Relaxed point defects in CaSi2B2O8 (Pnma)

Each is one defect in a periodic cell, named by the atoms that it adds and removes. Nearby atoms may have rearranged, and its site needn't be the most stable one. Unless it was free, the lattice is the bulk crystal's, which may come from another functional.

One interstitial Cl atom (B16Ca8ClO64Si16, charge -1), loosely relaxed in r2SCAN:
105
Lattice="-8.0381 -7.7341 0 8.0381 -7.7341 0 0 -7.7341 8.7725" pbc="T T T"
O 2.494 -11.567 0.58
O -5.544 -7.768 0.581
O -1.48 -5.802 0.572
O -1.513 -13.535 0.697
Ca 0.919 -13.535 0.669
B -2.096 -12.202 0.717
O 2.337 -8.092 0.745
B -2.08 -7.114 0.719
B 5.944 -7.134 0.717
Ca 0.847 -5.8 0.735
B -2.081 -4.489 0.718
O 2.336 -3.513 0.745
O -0.997 -11.285 1.184
O -1.015 -8.05 1.209
O 7.041 -8.052 1.185
O -1.015 -3.553 1.208
O 4.229 -9.726 1.517
O -3.811 -9.611 1.516
O 4.844 -12.254 1.648
O -3.194 -7.084 1.649
O -3.216 -12.119 1.665
Si 3.619 -11.21 1.698
Si -4.42 -8.126 1.698
O 4.822 -7.218 1.665
Si -4.456 -11.077 1.751
Si 3.583 -8.26 1.751
Si -0.401 -15.84 2.7
O 0.886 -14.866 2.728
O 0.886 -12.205 2.728
Si -0.401 -11.23 2.699
Si -0.441 -8.177 2.727
Si -0.443 -3.426 2.727
O 0.809 -7.149 2.776
O 0.808 -4.453 2.777
O 0.04 -17.371 2.997
O 0.042 -9.7 2.997
O 3.032 -11.285 3.213
O -5.005 -8.051 3.214
O -5.02 -11.257 3.27
O 3.019 -8.078 3.27
B 1.98 -14.855 3.698
Ca -3.128 -13.535 3.663
B -6.102 -12.207 3.712
B 1.979 -12.216 3.698
B 1.936 -7.129 3.712
O -1.424 -15.242 3.809
O 2.573 -13.535 3.804
O -1.424 -11.829 3.808
O 6.493 -11.606 3.835
O -1.544 -7.731 3.835
O 2.532 -5.801 3.772
Ca 4.949 -13.535 3.948
O -2.37 -17.221 4.718
O -2.37 -9.85 4.719
B -1.858 -15.943 5.038
O 1.587 -15.448 5.009
O -6.519 -11.644 5.003
O 1.587 -11.622 5.009
B -1.858 -11.128 5.037
O 1.519 -7.692 5.003
B 6.103 -10.817 5.05
Ca 3.217 -9.709 5.092
Ca -4.821 -9.626 5.092
B -1.934 -8.52 5.05
O 4.893 -15.661 5.574
O -2.972 -15.084 5.574
O -2.971 -11.988 5.574
O 4.892 -11.408 5.575
O -0.205 -5.801 5.819
O -0.01 -13.536 5.904
O -0.824 -18.672 6.029
O -0.795 -16.025 6.03
O -0.795 -11.046 6.029
O -0.824 -8.399 6.029
Si 0.374 -19.767 6.075
Si 0.482 -15.049 6.13
Si 0.482 -12.022 6.13
Si 0.374 -7.303 6.076
O 4.549 -13.535 6.367
Si 4.445 -15.042 7.047
Si 4.444 -12.028 7.047
O -4.822 -16.047 7.107
Si -3.569 -15.028 7.082
Si -3.569 -12.043 7.082
O -4.822 -11.024 7.105
O 3.176 -16.06 7.228
O 3.175 -11.011 7.228
O -4.103 -13.536 7.391
O 1.021 -19.743 7.575
O -7.017 -15.062 7.575
O 0.981 -15.204 7.673
O 0.98 -11.867 7.673
B 2.069 -18.77 8.025
O 1.422 -17.485 8.038
B -5.969 -16.034 8.026
O 1.422 -9.585 8.04
Ca -0.94 -17.392 8.109
B 2.04 -16.169 8.126
B 2.039 -10.902 8.126
Ca -0.94 -9.68 8.108
O -2.445 -19.395 8.159
O -2.477 -15.475 8.195
O 5.594 -15.41 8.158
O -2.477 -11.597 8.195
Cl 3.325 -13.536 8.573

One interstitial Cl atom (B16Ca8ClO64Si16, charge +1), loosely relaxed in r2SCAN:
105
Lattice="-8.0381 -7.7341 0 8.0381 -7.7341 0 0 -7.7341 8.7725" pbc="T T T"
O -5.396 -7.577 0.509
O 2.645 -4.039 0.509
O -1.48 -13.547 0.608
O 2.439 -11.545 0.59
O 2.439 -7.804 0.591
O -1.48 -5.804 0.612
Ca 0.911 -13.474 0.681
B -2.043 -12.218 0.722
B -2.041 -7.133 0.721
B 5.899 -7.1 0.716
Ca 0.91 -5.877 0.683
B -2.139 -4.517 0.717
Cl -6.958 -9.674 1.102
O -0.958 -11.295 1.174
O -0.957 -8.057 1.173
O 6.903 -8.065 1.222
O -1.137 -3.549 1.225
O -3.948 -9.674 1.367
O 4.145 -9.676 1.453
O 4.759 -12.275 1.625
O 4.758 -7.077 1.623
O -3.122 -12.185 1.701
Si -4.392 -11.204 1.681
Si 3.572 -11.178 1.689
Si 3.571 -8.174 1.688
Si -4.393 -8.145 1.679
O -3.122 -7.166 1.699
Si -0.508 -15.858 2.713
O 0.783 -14.886 2.719
Si -0.407 -11.172 2.705
Si -0.408 -8.178 2.705
O 0.782 -4.464 2.719
Si -0.509 -3.492 2.716
O 0.812 -12.231 2.76
O 0.812 -7.12 2.761
O 0.151 -9.675 2.947
O -0.022 -17.409 3.032
O -5.055 -11.281 3.161
O 2.994 -11.285 3.206
O -5.054 -8.069 3.161
O 2.995 -8.064 3.206
B 1.922 -14.865 3.659
Ca 4.931 -13.56 3.73
Ca -3.106 -13.524 3.73
B -6.117 -12.218 3.659
B 1.936 -12.232 3.687
B 1.937 -7.117 3.687
O -1.587 -15.447 3.819
O 2.53 -13.554 3.765
O -1.523 -11.564 3.81
O 6.451 -11.639 3.821
O -1.525 -7.787 3.81
O 2.531 -5.795 3.765
O -2.543 -17.409 4.998
O 1.526 -15.461 4.954
O -6.513 -11.622 4.954
O 1.541 -11.627 4.986
Ca -4.957 -9.675 5.043
O -2.553 -9.675 5.033
Ca 3.108 -9.676 4.995
O 1.544 -7.723 4.986
B -1.946 -16.084 5.107
B -1.942 -10.99 5.104
B 6.091 -11.001 5.108
B -1.942 -8.361 5.104
O 5.027 -15.15 5.561
O -2.987 -15.131 5.572
O 5.052 -11.955 5.572
O -3.012 -11.935 5.561
O -0.108 -13.529 5.845
O -0.107 -5.822 5.845
O -0.813 -18.736 6.026
O -0.813 -16.082 6.025
Si 0.423 -19.777 6.067
Si 0.423 -15.041 6.067
Si 0.421 -12.022 6.083
O -0.826 -10.997 6.062
O -0.825 -8.352 6.063
Si 0.422 -7.328 6.082
O -4.797 -16.063 7.071
O 3.188 -16.087 7.116
Si -3.548 -15.021 7.077
Si 4.418 -15.046 7.064
Si 4.49 -12.063 7.077
Si -3.62 -12.037 7.065
O -4.85 -10.996 7.115
O 3.24 -11.023 7.068
O -4.143 -13.542 7.32
O 3.896 -13.542 7.322
O 1.015 -19.681 7.578
O -7.002 -15.206 7.6
O 1.015 -15.139 7.579
O 1.037 -11.881 7.601
B 2.059 -18.718 8.047
B 2.059 -16.101 8.048
B -5.813 -15.911 8.038
B 2.226 -11.174 8.038
Ca -0.925 -17.41 8.099
O 1.443 -17.409 8.106
Ca -1.159 -9.677 8.116
O -2.472 -19.362 8.199
O -2.468 -15.456 8.197
O 5.518 -15.445 8.183
O -2.519 -11.641 8.184
O 1.755 -9.676 8.322

One interstitial Cl atom (B16Ca8ClO64Si16, atomic moments summing to 0.9 μB), relaxed in r2SCAN:
105
Lattice="-8.0381 -7.7341 0 8.0381 -7.7341 0 0 -7.7341 8.7725" pbc="T T T"
O -5.415 -7.66 0.483
O 2.624 -3.956 0.482
O -1.472 -13.556 0.61
O 2.433 -11.558 0.594
O 2.433 -7.792 0.594
O -1.472 -5.795 0.611
Ca 0.928 -13.532 0.673
B -2.051 -12.229 0.708
B -2.051 -7.123 0.708
B 5.924 -7.124 0.718
Ca 0.927 -5.818 0.673
B -2.114 -4.493 0.718
O -0.98 -11.29 1.168
O -0.98 -8.061 1.169
O 6.934 -8.077 1.241
O -1.104 -3.54 1.241
O -3.871 -9.675 1.413
O 4.125 -9.675 1.441
Cl -6.854 -9.676 1.46
O 4.77 -12.256 1.61
O 4.771 -7.095 1.61
O -3.151 -12.203 1.661
Si -4.406 -11.188 1.665
Si 3.57 -11.178 1.683
Si -4.407 -8.163 1.666
Si 3.57 -8.172 1.684
O -3.151 -7.148 1.661
Si -0.502 -15.888 2.749
O 0.81 -12.228 2.747
Si -0.416 -11.179 2.692
Si -0.416 -8.172 2.692
O 0.81 -7.123 2.746
Si -0.502 -3.462 2.749
O 0.779 -14.888 2.773
O 0.78 -4.463 2.774
O 0.128 -9.676 2.937
O -5.017 -11.31 3.174
O 2.992 -11.279 3.198
O 2.992 -8.071 3.199
O -5.017 -8.04 3.174
O -0.251 -17.409 3.33
B 1.934 -14.863 3.675
Ca 4.92 -13.574 3.718
Ca -3.118 -13.511 3.718
B -6.103 -12.221 3.675
B 1.934 -12.222 3.678
B 1.933 -7.127 3.678
O -1.607 -15.375 3.812
O 2.527 -13.541 3.77
O 6.43 -11.709 3.812
O -1.533 -11.572 3.797
O -1.533 -7.779 3.798
O 2.527 -5.808 3.77
O 1.561 -15.462 4.979
O -6.477 -11.622 4.979
O 1.533 -11.618 4.97
O -2.543 -9.675 5.01
Ca 3.106 -9.675 5.02
O 5.495 -9.675 4.958
O 1.532 -7.731 4.97
B -1.961 -16.065 5.078
B -1.938 -10.99 5.098
B 6.077 -11.019 5.078
Ca -4.938 -9.675 5.05
B -1.938 -8.361 5.098
O 5.031 -15.158 5.57
O -3.004 -15.127 5.573
O 5.034 -11.957 5.573
O -3.007 -11.926 5.57
O -0.105 -13.539 5.816
O -0.105 -5.811 5.816
O -0.821 -18.74 6.002
O -0.822 -16.077 6.003
O -0.818 -10.998 6.042
O -0.818 -8.351 6.043
Si 0.423 -19.769 6.062
Si 0.422 -15.049 6.062
Si 0.422 -12.033 6.069
Si 0.422 -7.316 6.069
O -4.799 -16.062 7.051
O 3.197 -16.09 7.137
Si 4.442 -15.065 7.083
Si -3.567 -15.018 7.078
Si 4.471 -12.067 7.078
Si -3.596 -12.02 7.083
O -4.842 -10.994 7.136
O 3.24 -11.022 7.05
O 3.917 -13.56 7.343
O -4.122 -13.525 7.343
O 1.007 -19.678 7.577
O -7.001 -15.156 7.577
O 1.007 -15.139 7.577
O 1.037 -11.928 7.577
B -5.874 -16.025 7.997
B 2.165 -11.059 7.997
O 1.598 -9.675 8.046
B 2.056 -18.724 8.054
Ca -0.936 -17.41 8.082
O 1.444 -17.409 8.112
B 2.056 -16.094 8.054
O -2.464 -19.372 8.182
O 5.561 -15.471 8.182
O -2.464 -15.448 8.182
O -2.477 -11.615 8.182
Ca -0.928 -9.676 8.151

One interstitial Li atom (B16Ca8LiO64Si16, charge +1), loosely relaxed in r2SCAN:
105
Lattice="-8.0381 -7.7341 0 8.0381 -7.7341 0 0 -7.7341 8.7725" pbc="T T T"
O -1.53 -13.482 0.546
O -1.528 -5.854 0.547
O 2.487 -11.615 0.598
O -5.612 -7.73 0.613
O 2.486 -7.726 0.599
O 2.428 -3.875 0.61
Ca 0.88 -13.531 0.69
B -2.107 -12.169 0.719
B -2.103 -7.17 0.719
B 5.947 -7.088 0.694
Ca 0.88 -5.811 0.686
B -2.091 -4.516 0.695
O -1.028 -11.254 1.19
O -1.023 -8.08 1.192
O 7.043 -7.992 1.175
O -0.998 -3.61 1.177
O -4.014 -9.671 1.35
O 4.124 -9.672 1.442
O 4.837 -12.229 1.644
O 4.837 -7.11 1.643
O -3.226 -12.179 1.657
Si -4.502 -11.196 1.719
Si 3.601 -11.186 1.696
Si 3.604 -8.156 1.693
Si -4.502 -8.147 1.718
O -3.226 -7.164 1.654
Si -0.443 -15.894 2.698
Si -0.431 -11.171 2.708
Si -0.429 -8.17 2.71
Si -0.443 -3.446 2.699
O 0.789 -14.855 2.793
O 0.805 -12.211 2.75
O 0.808 -7.13 2.753
O 0.79 -4.486 2.788
O 0.098 -17.404 2.904
O 0.117 -9.671 2.968
O -5.063 -11.258 3.228
O 3.004 -11.286 3.208
O -5.062 -8.082 3.228
O 3.01 -8.048 3.206
B 1.92 -14.855 3.711
Ca -3.092 -13.539 3.727
Ca 4.943 -13.536 3.724
B -6.12 -12.218 3.712
B 1.937 -12.228 3.681
B 1.94 -7.111 3.682
O -1.585 -15.536 3.793
O 2.542 -13.543 3.773
O -1.558 -11.581 3.795
O 6.457 -11.541 3.796
O -1.555 -7.757 3.797
O 2.541 -5.794 3.779
O 1.546 -15.44 5.014
O -6.498 -11.629 5.011
O 1.546 -11.635 4.988
O -2.562 -9.67 5.005
Ca 3.039 -9.67 4.995
O 1.548 -7.708 4.988
O -2.592 -17.405 5.073
B -1.961 -16.093 5.108
B -1.955 -10.986 5.094
B 6.076 -10.983 5.11
Ca -4.959 -9.67 5.083
B -1.955 -8.354 5.095
O -3.016 -15.128 5.581
O 5.023 -15.14 5.573
O -3.016 -11.933 5.573
O 5.02 -11.949 5.58
O -0.133 -13.538 5.839
O -0.128 -5.804 5.836
O -0.832 -18.734 6.037
O -0.827 -16.077 6.032
O -0.826 -10.991 6.026
O -0.825 -8.349 6.027
Si 0.409 -19.77 6.094
Si 0.411 -15.037 6.093
Si 0.406 -12.032 6.071
Si 0.409 -7.31 6.073
O 3.198 -16.07 7.138
Si -3.604 -15.03 7.083
Si 4.443 -15.046 7.087
Si -3.595 -12.031 7.088
Si 4.429 -12.046 7.08
O -4.841 -11.009 7.136
O -4.828 -16.108 7.183
O 3.204 -10.967 7.176
O -4.119 -13.541 7.374
O 3.916 -13.536 7.371
O 0.982 -19.632 7.615
O 0.982 -15.181 7.614
O -7.034 -15.139 7.586
O 0.997 -11.931 7.586
B 2.096 -18.736 8.089
Ca -0.752 -17.402 8.097
B -6.014 -16.068 8.089
B 2.096 -16.076 8.09
B 2.021 -11.005 8.088
Ca -0.962 -9.67 8.116
O -2.557 -19.219 8.207
Li -3.702 -17.416 8.205
O 1.53 -17.405 8.218
O -2.545 -15.584 8.205
O 5.558 -15.457 8.185
O -2.481 -11.615 8.186
O 1.454 -9.669 8.191

One interstitial Li atom (B16Ca8LiO64Si16, charge -1), loosely relaxed in r2SCAN:
105
Lattice="-8.0381 -7.7341 0 8.0381 -7.7341 0 0 -7.7341 8.7725" pbc="T T T"
O 2.453 -11.565 0.605
O 2.453 -7.772 0.606
O -1.465 -13.562 0.745
Ca 0.96 -13.522 0.695
B -2.084 -12.229 0.722
O -3.366 -9.667 0.703
O -5.575 -7.941 0.655
B -2.084 -7.108 0.72
O -1.464 -5.777 0.745
Ca 0.962 -5.814 0.695
O 2.466 -3.663 0.656
B 5.944 -7.121 0.752
B -2.093 -4.483 0.753
O -0.979 -11.303 1.173
O 7.001 -8.099 1.194
O -0.979 -8.034 1.172
O -1.036 -3.504 1.191
Li -6.516 -9.666 1.319
O 4.128 -9.668 1.437
O -3.215 -12.102 1.605
O -3.214 -7.234 1.604
O 4.804 -12.206 1.67
Si 3.569 -11.163 1.709
Si -4.314 -10.809 1.687
Si -4.315 -8.525 1.686
Si 3.569 -8.174 1.709
O 4.803 -7.131 1.67
Si -0.414 -15.882 2.701
O 0.85 -14.879 2.724
Si -0.432 -11.17 2.696
Si -0.433 -8.169 2.695
O 0.85 -4.457 2.724
Si -0.415 -3.455 2.699
O 0.204 -17.403 2.83
O 0.795 -12.213 2.785
O 0.793 -7.124 2.786
O 0.119 -9.669 2.935
O 2.97 -11.244 3.215
O 2.97 -8.094 3.215
O -4.904 -11.424 3.25
O -4.905 -7.913 3.25
Ca 4.829 -13.696 3.638
Ca -3.209 -13.374 3.636
B 1.993 -14.843 3.682
B -6.043 -12.229 3.68
B 1.915 -12.183 3.72
B 1.914 -7.154 3.72
O -1.53 -15.531 3.793
O -1.557 -11.536 3.808
O 6.51 -11.539 3.793
O -1.557 -7.802 3.808
O 2.498 -13.488 3.857
O 2.499 -5.85 3.856
Ca -4.936 -9.667 4.949
O -2.562 -17.403 5.03
O 1.527 -15.486 4.961
O -6.51 -11.588 4.96
O 1.532 -11.558 5.009
O 1.532 -7.777 5.01
B -1.953 -16.078 5.101
B -1.936 -10.99 5.133
B 6.086 -10.993 5.101
O -2.537 -9.669 5.094
Ca 3.105 -9.669 5.089
B -1.936 -8.348 5.132
O -3.021 -15.127 5.538
O 5.019 -11.945 5.539
O 5.046 -15.138 5.596
O -2.992 -11.934 5.597
O -0.078 -13.536 5.813
O -0.076 -5.801 5.813
O -0.828 -18.733 6.033
O -0.829 -16.071 6.033
Si 0.426 -19.749 6.074
Si 0.426 -15.056 6.073
Si 0.446 -12.039 6.109
O -0.808 -11.016 6.073
O -0.808 -8.324 6.072
Si 0.445 -7.3 6.111
O 3.199 -16.101 7.146
Si -3.582 -14.996 7.064
Si 4.414 -15.045 7.091
Si 4.458 -12.076 7.064
Si -3.624 -12.026 7.092
O -4.839 -10.969 7.144
O -4.796 -16.065 7.153
O 3.243 -11.008 7.154
O 3.833 -13.552 7.305
O -4.204 -13.519 7.304
O 1.03 -19.677 7.581
O -6.979 -15.105 7.619
O 1.029 -15.129 7.581
O 1.06 -11.966 7.618
O -2.384 -19.539 8.11
B 2.051 -18.703 8.062
B -5.925 -16.081 8.072
B 2.05 -16.101 8.063
O -2.384 -15.265 8.108
B 2.113 -10.991 8.074
Ca -1.046 -9.669 8.063
O 1.431 -9.67 8.081
Ca -1.185 -17.403 8.176
O 1.431 -17.402 8.154
O 5.541 -15.411 8.203
O -2.496 -11.663 8.204

One interstitial Li atom (B16Ca8LiO64Si16, charge -3), loosely relaxed in r2SCAN:
105
Lattice="-8.0381 -7.7341 0 8.0381 -7.7341 0 0 -7.7341 8.7725" pbc="T T T"
O -5.638 -7.92 0.54
O 2.448 -11.472 0.644
O 2.632 -7.791 0.575
O -1.391 -13.578 0.699
Ca 1.019 -13.483 0.707
O 4.616 -9.711 0.68
B 6.019 -7.167 0.718
Li 3.742 -6.036 0.69
B -2.032 -12.25 0.827
B -2.149 -7.211 0.783
O -1.564 -5.886 0.832
Ca 0.873 -5.596 0.759
B -2.154 -4.545 0.77
O 1.831 -3.083 0.776
O -0.91 -11.303 1.211
O -1.061 -8.16 1.214
O 7.069 -8.128 1.169
O -1.046 -3.626 1.24
O -3.963 -9.901 1.412
Si -4.766 -11.477 1.525
O 4.74 -12.138 1.613
Si -4.529 -8.418 1.644
O -3.315 -7.304 1.646
O 4.872 -7.267 1.609
Si 3.629 -10.825 1.69
Si 3.69 -8.564 1.682
O -3.079 -12.272 1.759
Si -0.442 -15.928 2.706
O 0.796 -14.897 2.749
Si -0.37 -11.186 2.738
Si -0.372 -8.176 2.693
O 0.882 -7.159 2.669
O 0.856 -12.238 2.805
Si -0.511 -3.463 2.768
O 0.68 -4.531 2.918
O 0.024 -17.435 3.034
O 0.167 -9.678 2.988
O -5.119 -11.338 3.205
O -5.119 -8.202 3.167
O 3.151 -7.89 3.245
O 3.109 -11.439 3.275
Ca 4.827 -13.438 3.599
B 1.922 -14.952 3.68
Ca -3.25 -13.613 3.661
B 2.006 -12.277 3.713
B 1.983 -7.119 3.668
O -1.543 -15.486 3.811
O 2.526 -13.646 3.826
B -6.15 -12.201 3.76
O -1.5 -11.565 3.825
O 6.351 -11.548 3.846
O -1.48 -7.727 3.787
O -5.6 -13.516 3.979
O 1.473 -7.796 4.919
O 1.52 -15.529 4.986
O 1.58 -11.661 5.033
Ca -4.91 -9.742 5.01
Ca 3.049 -9.687 4.969
O -2.525 -9.628 4.995
O -2.573 -17.341 5.083
B -1.925 -16.041 5.135
O -6.517 -11.518 5.052
B -1.938 -10.968 5.086
B -1.914 -8.3 5.074
B 6.006 -10.954 5.172
O 5.048 -15.071 5.51
O -2.934 -15.058 5.605
O -3.039 -11.884 5.561
O 4.915 -11.829 5.687
O -0.083 -13.54 5.841
O -0.1 -5.755 5.763
O -0.831 -10.987 6.033
O -0.83 -8.288 6.047
Si 0.424 -7.269 6.039
Si 0.402 -19.726 6.115
O -0.871 -18.728 6.066
O -0.793 -16.063 6.076
Si 0.462 -15.041 6.115
Si 0.414 -12.018 6.102
Si 4.492 -15.013 7.036
O -4.824 -16.061 7.063
O 3.257 -16.052 7.074
Si -3.592 -15.031 7.087
Si -3.595 -12.059 7.087
Si 4.374 -11.972 7.233
O -4.812 -11.007 7.173
O -4.187 -13.547 7.323
O 3.908 -13.535 7.409
O 3.137 -10.964 7.386
O -6.932 -14.924 7.515
O 0.985 -19.617 7.63
O 1.093 -15.074 7.614
O 0.932 -11.892 7.631
O 1.258 -9.506 7.697
B -6.029 -16.028 7.93
B 2.094 -18.679 8.114
O 1.492 -17.35 8.104
B 2.155 -16.05 8.077
O 5.663 -15.333 8.103
O -2.383 -11.845 8.134
B 1.832 -10.772 8.129
Ca -0.916 -17.448 8.152
O -2.483 -15.447 8.194
Ca -1.195 -9.734 8.179
O -2.437 -19.404 8.252

One interstitial Li atom (B16Ca8LiO64Si16, charge -2, atomic moments summing to 0.4 μB), loosely relaxed in r2SCAN:
105
Lattice="-8.0381 -7.7341 0 8.0381 -7.7341 0 0 -7.7341 8.7725" pbc="T T T"
O 2.47 -11.471 0.646
O -5.627 -7.909 0.602
O 2.594 -7.788 0.595
O 2.19 -3.541 0.637
O -1.423 -13.529 0.702
Ca 1.024 -13.504 0.71
B -2.04 -12.207 0.703
O 4.604 -9.682 0.666
B 6.01 -7.14 0.717
Li 3.706 -6.068 0.74
B -2.136 -7.177 0.782
O -1.546 -5.86 0.805
Ca 0.873 -5.679 0.766
B -2.128 -4.517 0.752
O -1.026 -11.248 1.202
O -1.058 -8.121 1.225
O 7.073 -8.075 1.166
O -0.98 -3.613 1.195
O -3.254 -12.272 1.511
O -3.959 -9.822 1.536
O 4.787 -12.095 1.622
O 4.864 -7.251 1.611
Si -4.623 -11.356 1.717
Si 3.647 -10.812 1.683
Si 3.682 -8.553 1.689
Si -4.506 -8.319 1.712
O -3.299 -7.228 1.666
Si -0.443 -15.91 2.703
Si -0.428 -11.182 2.717
Si -0.397 -8.17 2.717
O 0.853 -7.143 2.721
Si -0.457 -3.438 2.727
O 0.785 -14.87 2.777
O 0.812 -12.219 2.759
O 0.755 -4.483 2.885
O 0.1 -17.409 2.952
O 0.123 -9.682 2.984
O 3.091 -11.429 3.243
O -5.108 -8.142 3.217
O -5.058 -11.315 3.306
O 3.14 -7.846 3.252
Ca 4.825 -13.403 3.604
B 1.906 -14.911 3.712
Ca -3.309 -13.666 3.664
B 1.973 -12.248 3.678
B 1.958 -7.106 3.708
O -1.567 -15.532 3.808
O 2.501 -13.606 3.83
B -6.15 -12.198 3.817
O -1.595 -11.569 3.772
O 6.416 -11.515 3.802
O -1.516 -7.74 3.804
O -5.639 -13.509 4.08
Ca 3.052 -9.67 4.909
O 1.469 -7.823 4.95
O 1.512 -15.506 5.012
O 1.537 -11.626 4.977
O -2.564 -9.64 5.014
O -2.58 -17.381 5.09
B -1.946 -16.072 5.136
O -6.541 -11.499 5.066
B -1.982 -10.988 5.076
B 6.054 -10.97 5.127
Ca -4.945 -9.683 5.098
B -1.945 -8.314 5.089
O 5.024 -15.077 5.535
O -2.975 -15.104 5.606
O -3.051 -11.92 5.559
O 4.987 -11.922 5.59
O -0.114 -13.541 5.813
O -0.083 -5.782 5.809
O -0.848 -10.999 5.996
Si 0.401 -19.743 6.137
O -0.858 -18.734 6.054
O -0.812 -16.07 6.074
Si 0.431 -15.032 6.12
Si 0.398 -12.024 6.057
O -0.852 -8.312 6.06
Si 0.415 -7.306 6.074
O -4.837 -16.089 7.117
O 3.239 -16.028 7.105
Si -3.609 -15.049 7.101
Si 4.479 -15.001 7.058
Si -3.6 -12.072 7.087
Si 4.436 -11.991 7.111
O -4.817 -11.015 7.17
O 3.196 -10.98 7.214
O -4.193 -13.56 7.337
O 3.909 -13.507 7.448
O 1.049 -15.088 7.628
O -6.974 -15.032 7.567
O 0.991 -11.936 7.561
O 0.983 -19.626 7.651
O 1.325 -9.608 7.903
B -6.014 -16.083 8.003
B 1.961 -10.901 8.026
O -2.401 -19.377 8.145
B 2.099 -18.686 8.123
Ca -0.899 -17.395 8.132
O 1.489 -17.358 8.107
B 2.131 -16.051 8.093
O 5.663 -15.304 8.111
O -2.385 -11.824 8.125
O -2.489 -15.444 8.209
Ca -1.207 -9.708 8.167
